Relaxed structures from a DFT study of these cases:
- a 2-atom W cluster on monolayer MoSe2
- a single W adatom on monolayer MoSe2
- a 3-atom W cluster on monolayer MoSe2
- a 4-atom W cluster on monolayer MoSe2
- a 5-atom W cluster on monolayer MoSe2
- a 6-atom W cluster on monolayer MoSe2

They can include metastable forms and reference structures, such as a clean host or a free molecule. Learned potentials proposed many of the starting structures, and made any amorphous part.

A slab (Mo16Se32W5), relaxed in r2SCAN+rVV10:
53
Lattice="13.2152 0 0 6.6076 11.4447 0 0 0 21.8" pbc="T T F"
Se 1.642 0.946 1.979
Se 4.954 0.941 2.006
Se 8.261 0.936 1.982
Se 11.557 0.957 1.992
Se 3.294 3.819 2.004
Se 6.614 3.813 1.988
Se 9.927 3.825 1.982
Se 13.212 3.822 1.999
Se 4.947 6.681 2.006
Se 8.27 6.686 2.004
Se 11.572 6.681 2.018
Se 14.87 6.677 2.016
Se 6.609 9.547 1.981
Se 9.916 9.535 2.002
Se 13.218 9.529 2.018
Se 16.512 9.538 2.001
Mo 3.277 -0.001 3.646
Mo 13.21 0.002 3.647
Mo 1.635 2.834 3.64
Mo 8.286 2.844 3.624
Mo 4.951 2.856 3.641
Mo 6.611 5.729 3.642
Mo 8.246 8.605 3.645
Mo 18.184 8.611 3.641
Mo 6.625 0.001 3.66
Mo 9.907 0.002 3.654
Mo 11.559 2.863 3.652
Mo 9.917 5.708 3.659
Mo 13.222 5.721 3.674
Mo 16.512 5.725 3.673
Mo 11.559 8.586 3.677
Mo 14.872 8.58 3.675
Se 1.636 0.947 5.317
Se 4.955 0.965 5.337
Se 8.268 0.966 5.319
Se 11.562 0.955 5.308
Se 3.298 3.785 5.321
Se 6.626 3.804 5.27
Se 9.904 3.8 5.316
Se 13.214 3.802 5.313
Se 4.978 6.696 5.322
Se 8.25 6.671 5.337
Se 11.561 6.67 5.326
Se 14.865 6.678 5.34
Se 9.897 9.546 5.318
Se 13.218 9.542 5.329
Se 16.53 9.545 5.318
Se 6.605 9.555 5.318
W 5.113 1.608 7.788
W 4.029 3.508 7.811
W 6.393 3.932 7.761
W 5.588 6.205 7.819
W 7.771 6.202 7.791

A slab (Mo16Se32W5, net moment 2 μB), relaxed in r2SCAN+rVV10:
53
Lattice="13.2152 0 0 6.6076 11.4447 0 0 0 21.8" pbc="T T F"
Se 8.263 0.944 1.987
Se 11.556 0.928 1.957
Se 1.652 0.962 1.964
Se 4.977 0.975 1.992
Se 3.34 3.818 2.006
Se 6.619 3.809 1.994
Se 9.919 3.813 1.986
Se 13.246 3.84 2.015
Se 4.928 6.663 2.005
Se 8.263 6.681 1.99
Se 11.601 6.69 2.006
Se 6.576 9.535 1.964
Se 13.23 9.542 1.996
Se 16.492 9.504 2.014
Se 9.921 9.557 1.954
Se 14.83 6.637 2.083
Mo 3.311 0.017 3.621
Mo 8.258 2.848 3.639
Mo 11.585 2.829 3.598
Mo 1.703 2.853 3.64
Mo 6.586 5.706 3.645
Mo 9.964 5.732 3.629
Mo 8.251 8.642 3.604
Mo 11.567 8.626 3.64
Mo 16.517 11.431 3.644
Mo 19.817 11.437 3.624
Mo 6.611 0.003 3.657
Mo 4.984 2.862 3.675
Mo 3.317 5.682 3.69
Mo 13.144 5.696 3.712
Mo 4.95 8.57 3.66
Mo 14.828 8.587 3.688
Se 8.249 6.72 5.215
Se 1.66 0.934 5.282
Se 4.955 0.948 5.308
Se 11.563 0.936 5.282
Se 8.269 0.952 5.307
Se 3.323 3.784 5.342
Se 9.947 3.829 5.325
Se 4.971 6.67 5.332
Se 6.606 9.546 5.3
Se 16.513 9.534 5.316
Se 9.888 9.589 5.282
Se 13.198 9.555 5.338
Se 13.235 3.66 5.377
Se 6.675 3.826 5.353
Se 14.863 6.649 5.401
Se 11.38 6.861 5.498
W 12.963 5.642 6.812
W 11.199 3.994 7.574
W 8.645 4.394 7.632
W 8.252 6.572 7.721
W 10.641 6.226 7.984

A slab (Mo16Se32W5), relaxed in r2SCAN+rVV10:
53
Lattice="13.2152 0 0 6.6076 11.4447 0 0 0 21.8" pbc="T T F"
Se 1.639 0.945 1.98
Se 4.972 0.952 1.985
Se 8.263 0.96 1.99
Se 11.544 0.963 1.971
Se 3.312 3.831 1.984
Se 6.621 3.824 1.994
Se 9.917 3.822 2.021
Se 13.202 3.827 2.019
Se 4.963 6.677 1.992
Se 8.268 6.676 2.022
Se 11.568 6.679 2.029
Se 14.851 6.676 1.998
Se 6.604 9.516 1.972
Se 9.916 9.522 2.019
Se 13.207 9.522 1.998
Se 16.515 9.534 1.984
Mo 3.313 0.003 3.635
Mo 1.66 2.868 3.631
Mo 4.971 2.871 3.64
Mo 16.515 5.749 3.642
Mo 18.168 8.586 3.644
Mo 13.238 11.427 3.64
Mo 16.52 11.441 3.641
Mo 19.776 11.418 3.615
Mo 11.56 2.835 3.666
Mo 8.257 2.86 3.663
Mo 6.605 5.721 3.665
Mo 9.919 5.727 3.687
Mo 13.221 5.735 3.68
Mo 8.236 8.595 3.665
Mo 11.576 8.583 3.681
Mo 14.869 8.584 3.651
Se 1.616 0.935 5.24
Se 8.268 0.944 5.311
Se 11.561 0.928 5.32
Se 4.976 0.957 5.299
Se 3.315 3.827 5.3
Se 6.607 3.813 5.326
Se 9.911 3.802 5.328
Se 4.951 6.688 5.313
Se 8.249 6.684 5.328
Se 11.569 6.679 5.349
Se 14.879 6.694 5.327
Se 6.586 9.549 5.32
Se 13.238 9.539 5.326
Se 16.52 9.539 5.309
Se 13.23 3.792 5.368
Se 9.898 9.56 5.37
W 1.765 1.021 7.702
W 4.408 1.071 7.779
W 14.048 3.228 7.8
W 3.124 3.263 7.776
W 9.817 10.571 7.805

A slab (Mo16Se32W5, net moment 2 μB), relaxed in r2SCAN+rVV10:
53
Lattice="13.2152 0 0 6.6076 11.4447 0 0 0 21.8" pbc="T T F"
Se 11.555 0.949 1.998
Se 1.648 0.955 1.975
Se 4.968 0.962 1.985
Se 8.252 0.951 1.999
Se 3.312 3.82 1.985
Se 6.611 3.821 1.994
Se 9.908 3.812 1.986
Se 13.214 3.811 1.975
Se 4.962 6.676 1.994
Se 8.26 6.676 2.005
Se 11.574 6.682 2.015
Se 14.88 6.683 1.985
Se 6.604 9.536 1.986
Se 9.923 9.544 2.016
Se 13.207 9.533 2.032
Se 16.513 9.532 1.999
Mo 3.308 0.044 3.641
Mo 1.653 2.862 3.633
Mo 4.958 2.864 3.65
Mo 11.564 2.866 3.646
Mo 3.308 5.723 3.649
Mo 9.907 5.715 3.649
Mo 13.255 5.704 3.64
Mo 8.251 8.583 3.649
Mo 6.612 11.443 3.647
Mo 6.594 0.025 3.666
Mo 8.258 2.862 3.652
Mo 6.601 5.719 3.655
Mo 4.956 8.582 3.652
Mo 11.55 8.576 3.651
Mo 14.882 8.56 3.666
Mo 16.511 11.44 3.657
Se 1.645 0.974 5.304
Se 4.948 0.975 5.323
Se 8.262 0.966 5.317
Se 11.565 0.955 5.301
Se 3.303 3.815 5.3
Se 6.605 3.814 5.314
Se 9.909 3.807 5.308
Se 13.229 3.799 5.303
Se 4.953 6.674 5.314
Se 14.882 6.659 5.323
Se 6.6 9.539 5.308
Se 16.53 9.533 5.317
Se 13.245 9.554 5.339
Se 11.583 6.51 5.384
Se 8.287 6.692 5.361
Se 9.777 9.637 5.385
W 11.496 8.544 6.914
W 9.101 7.161 7.794
W 11.242 6.295 8.097
W 9.423 9.448 8.1
W 11.189 8.366 9.293

A slab (Mo16Se32W5), relaxed in PBEsol:
53
Lattice="13.0708 0 0 6.5354 11.3196 0 0 0 21.5617" pbc="T T F"
Se 1.626 0.938 1.936
Se 4.916 0.95 1.946
Se 8.173 0.952 1.946
Se 11.419 0.958 1.922
Se 3.281 3.782 1.946
Se 4.911 6.602 1.946
Se 14.69 6.608 1.939
Se 6.539 9.41 1.922
Se 13.068 9.418 1.939
Se 16.337 9.432 1.936
Se 6.539 3.775 1.965
Se 9.804 3.778 1.984
Se 13.057 3.785 1.958
Se 8.174 6.602 1.984
Se 11.437 6.603 1.977
Se 9.806 9.416 1.959
Mo 4.909 2.834 3.629
Mo 8.162 2.825 3.632
Mo 11.445 2.803 3.629
Mo 14.702 2.851 3.592
Mo 6.528 5.656 3.633
Mo 9.811 5.664 3.649
Mo 13.088 5.67 3.623
Mo 16.324 5.689 3.592
Mo 8.15 8.51 3.63
Mo 11.454 8.5 3.623
Mo 14.705 8.49 3.606
Mo 17.974 8.495 3.6
Mo 9.821 11.307 3.593
Mo 13.089 11.292 3.592
Mo 16.344 11.318 3.599
Mo 19.558 11.292 3.574
Se 1.601 0.925 5.172
Se 4.914 0.925 5.288
Se 8.175 0.922 5.274
Se 11.443 0.919 5.294
Se 13.095 3.742 5.341
Se 3.258 3.792 5.288
Se 6.536 3.773 5.307
Se 9.807 3.759 5.295
Se 4.885 6.618 5.274
Se 8.159 6.613 5.295
Se 11.454 6.613 5.298
Se 14.714 6.623 5.29
Se 13.092 9.431 5.29
Se 16.339 9.434 5.269
Se 6.517 9.451 5.295
Se 9.789 9.47 5.342
W 1.556 0.898 7.653
W 4.174 0.948 7.735
W 2.908 3.13 7.73
W 13.731 3.117 7.764
W 9.567 10.335 7.766

A slab (Mo16Se32W5), relaxed in rev-vdW-DF2:
53
Lattice="13.2148 0 0 6.6074 11.4444 0 0 0 21.7994" pbc="T T F"
Se 1.644 0.949 1.969
Se 4.97 0.959 1.978
Se 8.263 0.963 1.975
Se 11.545 0.968 1.952
Se 3.315 3.824 1.979
Se 6.612 3.817 1.996
Se 9.913 3.82 2.015
Se 13.201 3.827 1.99
Se 4.965 6.674 1.975
Se 8.265 6.675 2.015
Se 11.563 6.676 2.007
Se 14.853 6.681 1.969
Se 6.61 9.514 1.952
Se 9.915 9.52 1.991
Se 13.212 9.523 1.97
Se 16.517 9.536 1.966
Mo 14.863 2.884 3.634
Mo 16.505 5.754 3.632
Mo 4.957 8.587 3.639
Mo 14.867 8.584 3.645
Mo 9.931 11.43 3.635
Mo 13.235 11.417 3.631
Mo 16.523 11.443 3.638
Mo 19.77 11.414 3.612
Mo 11.571 2.834 3.67
Mo 4.964 2.865 3.669
Mo 8.253 2.856 3.672
Mo 6.6 5.719 3.673
Mo 9.92 5.727 3.689
Mo 13.231 5.733 3.662
Mo 8.24 8.604 3.67
Mo 11.58 8.592 3.663
Se 1.615 0.933 5.218
Se 4.971 0.937 5.337
Se 8.265 0.933 5.324
Se 11.565 0.928 5.34
Se 3.296 3.835 5.336
Se 9.915 3.802 5.346
Se 4.941 6.691 5.325
Se 8.25 6.686 5.346
Se 11.579 6.685 5.349
Se 14.875 6.697 5.338
Se 13.237 9.534 5.338
Se 16.52 9.538 5.317
Se 6.586 9.551 5.34
Se 6.609 3.816 5.356
Se 13.238 3.785 5.393
Se 9.897 9.572 5.394
W 1.587 0.917 7.727
W 4.22 0.963 7.819
W 2.942 3.158 7.811
W 13.896 3.146 7.861
W 9.676 10.466 7.865

A slab (Mo16Se32W5, net moment 2 μB), relaxed in PBEsol:
53
Lattice="13.0708 0 0 6.5354 11.3196 0 0 0 21.5617" pbc="T T F"
Se 1.631 0.944 1.93
Se 4.913 0.948 1.934
Se 3.273 3.776 1.942
Se 6.534 3.776 1.946
Se 9.802 3.771 1.938
Se 13.07 3.77 1.931
Se 4.904 6.601 1.945
Se 8.165 6.601 1.947
Se 14.714 6.612 1.935
Se 6.534 9.433 1.937
Se 8.16 0.939 1.956
Se 11.431 0.94 1.955
Se 11.444 6.623 1.974
Se 9.823 9.429 1.974
Se 13.063 9.428 1.986
Se 16.329 9.427 1.956
Mo 3.276 0.039 3.599
Mo 6.515 0.018 3.626
Mo 1.634 2.83 3.598
Mo 4.903 2.827 3.61
Mo 8.168 2.835 3.608
Mo 11.438 2.839 3.608
Mo 13.109 5.648 3.599
Mo 6.528 5.656 3.611
Mo 9.79 5.659 3.604
Mo 16.337 5.662 3.61
Mo 4.905 8.486 3.608
Mo 8.162 8.479 3.604
Mo 11.44 8.492 3.633
Mo 14.711 8.463 3.628
Mo 6.544 11.316 3.608
Mo 16.33 11.315 3.617
Se 11.44 0.945 5.267
Se 1.634 0.957 5.272
Se 4.89 0.957 5.296
Se 8.17 0.959 5.278
Se 3.268 3.773 5.267
Se 6.531 3.772 5.277
Se 9.799 3.775 5.275
Se 13.083 3.766 5.272
Se 11.451 6.446 5.338
Se 4.898 6.6 5.276
Se 8.194 6.617 5.323
Se 14.711 6.585 5.296
Se 6.534 9.429 5.275
Se 16.353 9.426 5.279
Se 9.675 9.524 5.338
Se 13.125 9.465 5.332
W 11.382 8.458 6.853
W 8.996 7.081 7.73
W 11.14 6.221 8.07
W 9.325 9.367 8.07
W 11.062 8.273 9.266

A slab (Mo16Se32W5, net moment 1.9 μB), relaxed in rev-vdW-DF2:
53
Lattice="13.2148 0 0 6.6074 11.4444 0 0 0 21.7994" pbc="T T F"
Se 8.25 0.95 1.987
Se 11.556 0.95 1.987
Se 1.648 0.956 1.959
Se 4.968 0.96 1.966
Se 3.31 3.818 1.973
Se 6.607 3.818 1.979
Se 9.908 3.814 1.97
Se 13.215 3.81 1.959
Se 4.958 6.674 1.979
Se 8.255 6.673 1.978
Se 11.569 6.69 2.002
Se 14.878 6.684 1.966
Se 6.605 9.536 1.97
Se 9.926 9.535 2.002
Se 13.211 9.535 2.014
Se 16.51 9.531 1.987
Mo 3.31 0.042 3.636
Mo 1.651 2.861 3.637
Mo 11.565 2.871 3.647
Mo 9.894 5.721 3.647
Mo 13.255 5.707 3.636
Mo 8.249 8.569 3.647
Mo 6.617 11.441 3.647
Mo 6.589 0.019 3.667
Mo 4.957 2.86 3.651
Mo 8.258 2.864 3.65
Mo 6.602 5.719 3.652
Mo 16.518 5.724 3.651
Mo 4.958 8.581 3.65
Mo 11.567 8.585 3.662
Mo 14.874 8.558 3.667
Mo 16.509 11.439 3.659
Se 1.651 0.969 5.321
Se 4.944 0.969 5.344
Se 8.259 0.968 5.331
Se 11.567 0.956 5.316
Se 3.302 3.814 5.318
Se 6.604 3.814 5.329
Se 9.907 3.812 5.324
Se 13.227 3.806 5.321
Se 4.953 6.673 5.328
Se 14.874 6.658 5.344
Se 6.603 9.535 5.324
Se 16.531 9.53 5.331
Se 11.579 6.53 5.378
Se 8.284 6.69 5.379
Se 9.793 9.623 5.377
Se 13.264 9.566 5.379
W 11.51 8.553 6.944
W 9.11 7.168 7.83
W 11.266 6.306 8.157
W 9.443 9.465 8.158
W 11.204 8.375 9.359

A slab (Mo16Se32W6), relaxed in r2SCAN+rVV10:
54
Lattice="13.2152 0 0 6.6076 11.4447 0 0 0 21.8" pbc="T T F"
Se 1.654 0.945 2.003
Se 4.963 0.941 1.992
Se 11.555 0.918 1.971
Se 8.257 0.954 1.998
Se 3.338 3.828 1.966
Se 6.612 3.821 1.999
Se 9.885 3.828 1.985
Se 13.204 3.803 1.969
Se 4.97 6.687 2.005
Se 8.25 6.686 2.014
Se 11.549 6.695 1.992
Se 14.872 6.676 2.018
Se 6.607 9.533 2.018
Se 9.906 9.546 2.009
Se 13.223 9.541 1.996
Se 16.516 9.525 2.013
Mo 4.966 2.844 3.639
Mo 11.528 2.823 3.604
Mo 1.691 2.876 3.61
Mo 13.186 5.719 3.633
Mo 3.321 0.009 3.662
Mo 13.198 0.001 3.661
Mo 8.254 2.857 3.652
Mo 3.338 5.715 3.654
Mo 6.604 5.723 3.672
Mo 9.909 5.73 3.657
Mo 4.954 8.583 3.677
Mo 8.262 8.589 3.679
Mo 11.573 8.608 3.653
Mo 14.854 8.599 3.669
Mo 13.22 11.443 3.66
Mo 16.515 11.441 3.656
Se 13.192 3.756 5.198
Se 1.655 0.991 5.349
Se 4.97 0.956 5.325
Se 8.26 0.954 5.319
Se 11.547 0.958 5.313
Se 3.328 3.812 5.322
Se 6.603 3.803 5.319
Se 9.943 3.813 5.348
Se 4.959 6.673 5.339
Se 8.259 6.674 5.329
Se 11.551 6.691 5.319
Se 14.852 6.655 5.347
Se 6.607 9.547 5.334
Se 13.214 9.547 5.334
Se 16.512 9.545 5.328
Se 9.918 9.551 5.328
W 13.179 3.708 7.691
W 14.376 5.824 7.733
W 1.617 1.896 7.789
W 2.697 3.865 7.796
W 10.795 4.215 7.793
W 11.934 6.153 7.808

A slab (Mo16Se32W6), relaxed in r2SCAN+rVV10:
54
Lattice="13.2152 0 0 6.6076 11.4447 0 0 0 21.8" pbc="T T F"
Se 4.958 0.947 2.005
Se 11.561 0.947 2.005
Se 1.652 0.951 2.027
Se 8.26 0.972 1.974
Se 3.309 3.77 1.976
Se 6.614 3.816 1.999
Se 9.906 3.816 2.001
Se 13.21 3.77 1.975
Se 4.994 6.693 1.973
Se 8.259 6.678 2.002
Se 11.523 6.694 1.972
Se 14.867 6.687 1.965
Se 6.609 9.543 2.023
Se 9.91 9.542 2.023
Se 13.197 9.56 1.998
Se 16.536 9.561 1.997
Mo 6.646 0.026 3.648
Mo 9.873 0.027 3.649
Mo 3.369 5.687 3.583
Mo 13.148 5.687 3.581
Mo 14.867 8.643 3.624
Mo 3.312 0.003 3.678
Mo 13.206 0.002 3.678
Mo 4.969 2.858 3.652
Mo 8.259 2.854 3.662
Mo 11.552 2.857 3.653
Mo 14.867 2.882 3.675
Mo 6.615 5.72 3.66
Mo 9.903 5.722 3.661
Mo 4.947 8.571 3.668
Mo 8.259 8.573 3.674
Mo 11.571 8.569 3.669
Se 14.865 6.642 5.093
Se 1.651 0.958 5.325
Se 4.984 0.959 5.318
Se 8.26 0.961 5.347
Se 11.536 0.959 5.319
Se 6.613 3.811 5.318
Se 9.906 3.811 5.317
Se 4.958 6.671 5.342
Se 8.259 6.664 5.332
Se 11.564 6.67 5.343
Se 6.606 9.533 5.326
Se 9.911 9.534 5.325
Se 3.318 3.804 5.358
Se 13.203 3.808 5.356
Se 13.202 9.556 5.396
Se 16.533 9.556 5.394
W 14.869 8.28 6.909
W 13.609 5.878 7.112
W 16.147 5.872 7.089
W 13.693 7.584 9.048
W 16.097 7.583 9.026
W 14.898 5.467 9.2

A slab (Mo16Se32W6, net moment 1.9 μB), relaxed in PBEsol:
54
Lattice="13.0708 0 0 6.5354 11.3196 0 0 0 21.5617" pbc="T T F"
Se 4.911 0.929 1.939
Se 11.432 0.908 1.925
Se 3.296 3.788 1.925
Se 9.78 3.788 1.937
Se 13.064 3.764 1.925
Se 11.423 6.619 1.946
Se 13.08 9.436 1.948
Se 1.637 0.935 1.95
Se 8.17 0.947 1.951
Se 6.541 3.78 1.95
Se 4.911 6.611 1.96
Se 8.158 6.613 1.966
Se 14.706 6.602 1.97
Se 6.533 9.431 1.973
Se 9.798 9.441 1.961
Se 16.334 9.421 1.967
Mo 3.287 0.015 3.618
Mo 13.059 0.008 3.622
Mo 1.669 2.836 3.576
Mo 4.913 2.807 3.593
Mo 8.167 2.829 3.614
Mo 11.405 2.796 3.565
Mo 3.291 5.656 3.622
Mo 6.53 5.658 3.632
Mo 9.799 5.666 3.618
Mo 13.045 5.657 3.597
Mo 8.171 8.496 3.637
Mo 11.45 8.514 3.611
Mo 14.689 8.501 3.629
Mo 17.969 8.486 3.637
Mo 13.076 11.318 3.618
Mo 16.336 11.317 3.616
Se 13.049 3.718 5.167
Se 4.918 0.947 5.291
Se 8.171 0.945 5.284
Se 1.641 0.979 5.321
Se 11.423 0.952 5.284
Se 3.29 3.764 5.284
Se 6.526 3.758 5.284
Se 9.837 3.774 5.314
Se 4.904 6.598 5.307
Se 8.167 6.601 5.296
Se 11.421 6.617 5.289
Se 14.687 6.573 5.319
Se 6.534 9.445 5.297
Se 9.812 9.449 5.289
Se 13.069 9.444 5.301
Se 16.33 9.441 5.293
W 1.616 1.827 7.748
W 13.031 3.628 7.665
W 10.652 4.145 7.741
W 14.225 5.737 7.699
W 2.687 3.789 7.751
W 11.796 6.071 7.76

A slab (Mo16Se32W6, net moment 1.8 μB), relaxed in rev-vdW-DF2:
54
Lattice="13.2148 0 0 6.6074 11.4444 0 0 0 21.7994" pbc="T T F"
Se 1.657 0.944 1.979
Se 4.965 0.94 1.97
Se 11.557 0.92 1.957
Se 8.26 0.957 1.981
Se 3.333 3.828 1.959
Se 6.613 3.821 1.979
Se 9.887 3.829 1.967
Se 13.207 3.805 1.959
Se 4.965 6.684 1.991
Se 8.248 6.686 1.999
Se 11.548 6.692 1.978
Se 14.869 6.676 1.999
Se 6.605 9.535 2.005
Se 9.906 9.546 1.992
Se 13.223 9.541 1.976
Se 16.515 9.525 1.996
Mo 4.971 2.838 3.633
Mo 11.527 2.826 3.606
Mo 1.688 2.86 3.618
Mo 13.191 5.724 3.636
Mo 3.322 0.014 3.658
Mo 13.205 0.009 3.661
Mo 8.256 2.862 3.652
Mo 3.327 5.722 3.662
Mo 6.602 5.719 3.672
Mo 9.906 5.725 3.66
Mo 8.262 8.59 3.678
Mo 11.576 8.611 3.65
Mo 14.852 8.597 3.666
Mo 18.165 8.579 3.677
Mo 13.22 11.442 3.657
Mo 16.515 11.44 3.656
Se 13.193 3.76 5.208
Se 4.974 0.955 5.339
Se 8.26 0.955 5.333
Se 11.547 0.959 5.331
Se 3.327 3.807 5.331
Se 6.599 3.801 5.336
Se 8.256 6.675 5.346
Se 11.548 6.692 5.337
Se 6.606 9.549 5.346
Se 16.509 9.544 5.343
Se 9.92 9.553 5.341
Se 1.659 0.987 5.372
Se 9.942 3.814 5.365
Se 14.849 6.648 5.368
Se 4.959 6.673 5.357
Se 13.215 9.55 5.35
W 13.182 3.684 7.729
W 1.625 1.87 7.845
W 2.71 3.834 7.839
W 10.79 4.197 7.839
W 14.38 5.798 7.781
W 11.932 6.136 7.85

A slab (Mo16Se32W6), relaxed in PBEsol:
54
Lattice="13.0708 0 0 6.5354 11.3196 0 0 0 21.5617" pbc="T T F"
Se 8.17 0.96 1.927
Se 3.274 3.731 1.929
Se 13.065 3.729 1.927
Se 4.94 6.619 1.93
Se 11.397 6.62 1.927
Se 14.706 6.613 1.941
Se 13.052 9.455 1.946
Se 16.357 9.455 1.946
Se 1.634 0.944 1.977
Se 4.904 0.939 1.954
Se 11.434 0.939 1.954
Se 6.542 3.775 1.954
Se 9.797 3.775 1.954
Se 8.168 6.601 1.955
Se 6.535 9.436 1.974
Se 9.803 9.437 1.973
Mo 3.279 0.003 3.632
Mo 6.568 0.024 3.607
Mo 9.771 0.024 3.608
Mo 13.06 0.004 3.632
Mo 4.914 2.827 3.612
Mo 8.169 2.821 3.622
Mo 11.426 2.825 3.612
Mo 14.704 2.857 3.631
Mo 3.341 5.619 3.555
Mo 12.997 5.619 3.551
Mo 6.541 5.658 3.624
Mo 9.796 5.66 3.622
Mo 8.17 8.477 3.629
Mo 11.448 8.475 3.627
Mo 17.961 8.476 3.628
Mo 14.705 8.561 3.587
Se 14.703 6.573 5.048
Se 1.634 0.947 5.284
Se 4.928 0.948 5.283
Se 8.169 0.945 5.31
Se 11.411 0.948 5.284
Se 3.281 3.749 5.332
Se 6.541 3.768 5.286
Se 9.797 3.769 5.283
Se 13.058 3.753 5.328
Se 4.909 6.604 5.322
Se 8.169 6.592 5.298
Se 11.431 6.604 5.319
Se 6.538 9.431 5.285
Se 9.802 9.431 5.286
Se 13.047 9.461 5.359
Se 16.361 9.461 5.36
W 14.702 8.197 6.86
W 13.434 5.797 7.031
W 15.988 5.79 7.015
W 13.525 7.481 8.995
W 15.915 7.479 8.984
W 14.724 5.357 9.119

A slab (Mo16Se32W6), relaxed in rev-vdW-DF2:
54
Lattice="13.2148 0 0 6.6074 11.4444 0 0 0 21.7994" pbc="T T F"
Se 4.959 0.947 1.987
Se 11.56 0.948 1.989
Se 1.651 0.953 2.011
Se 8.259 0.971 1.958
Se 3.31 3.771 1.958
Se 6.614 3.816 1.983
Se 9.905 3.816 1.985
Se 13.208 3.77 1.957
Se 4.994 6.693 1.955
Se 8.26 6.677 1.985
Se 11.524 6.694 1.956
Se 14.867 6.687 1.963
Se 6.608 9.542 2.006
Se 9.911 9.542 2.007
Se 13.198 9.559 1.981
Se 16.535 9.56 1.98
Mo 6.643 0.025 3.648
Mo 9.875 0.025 3.649
Mo 3.377 5.682 3.586
Mo 13.141 5.682 3.585
Mo 14.867 8.65 3.63
Mo 3.314 0.004 3.676
Mo 13.204 0.003 3.676
Mo 4.968 2.857 3.651
Mo 8.259 2.853 3.661
Mo 11.552 2.857 3.653
Mo 14.866 2.886 3.672
Mo 6.615 5.721 3.659
Mo 9.905 5.723 3.66
Mo 8.258 8.572 3.671
Mo 11.574 8.568 3.669
Mo 18.16 8.569 3.667
Se 14.865 6.639 5.103
Se 1.652 0.96 5.338
Se 4.982 0.959 5.334
Se 11.536 0.959 5.335
Se 6.613 3.811 5.332
Se 9.905 3.811 5.332
Se 8.259 6.665 5.347
Se 6.607 9.533 5.34
Se 9.91 9.534 5.338
Se 8.259 0.96 5.362
Se 3.318 3.798 5.373
Se 13.202 3.801 5.373
Se 4.961 6.673 5.362
Se 11.561 6.673 5.364
Se 13.194 9.559 5.413
Se 16.541 9.56 5.41
W 14.868 8.28 6.936
W 13.599 5.869 7.136
W 16.154 5.862 7.116
W 13.686 7.588 9.087
W 16.098 7.587 9.069
W 14.894 5.452 9.235
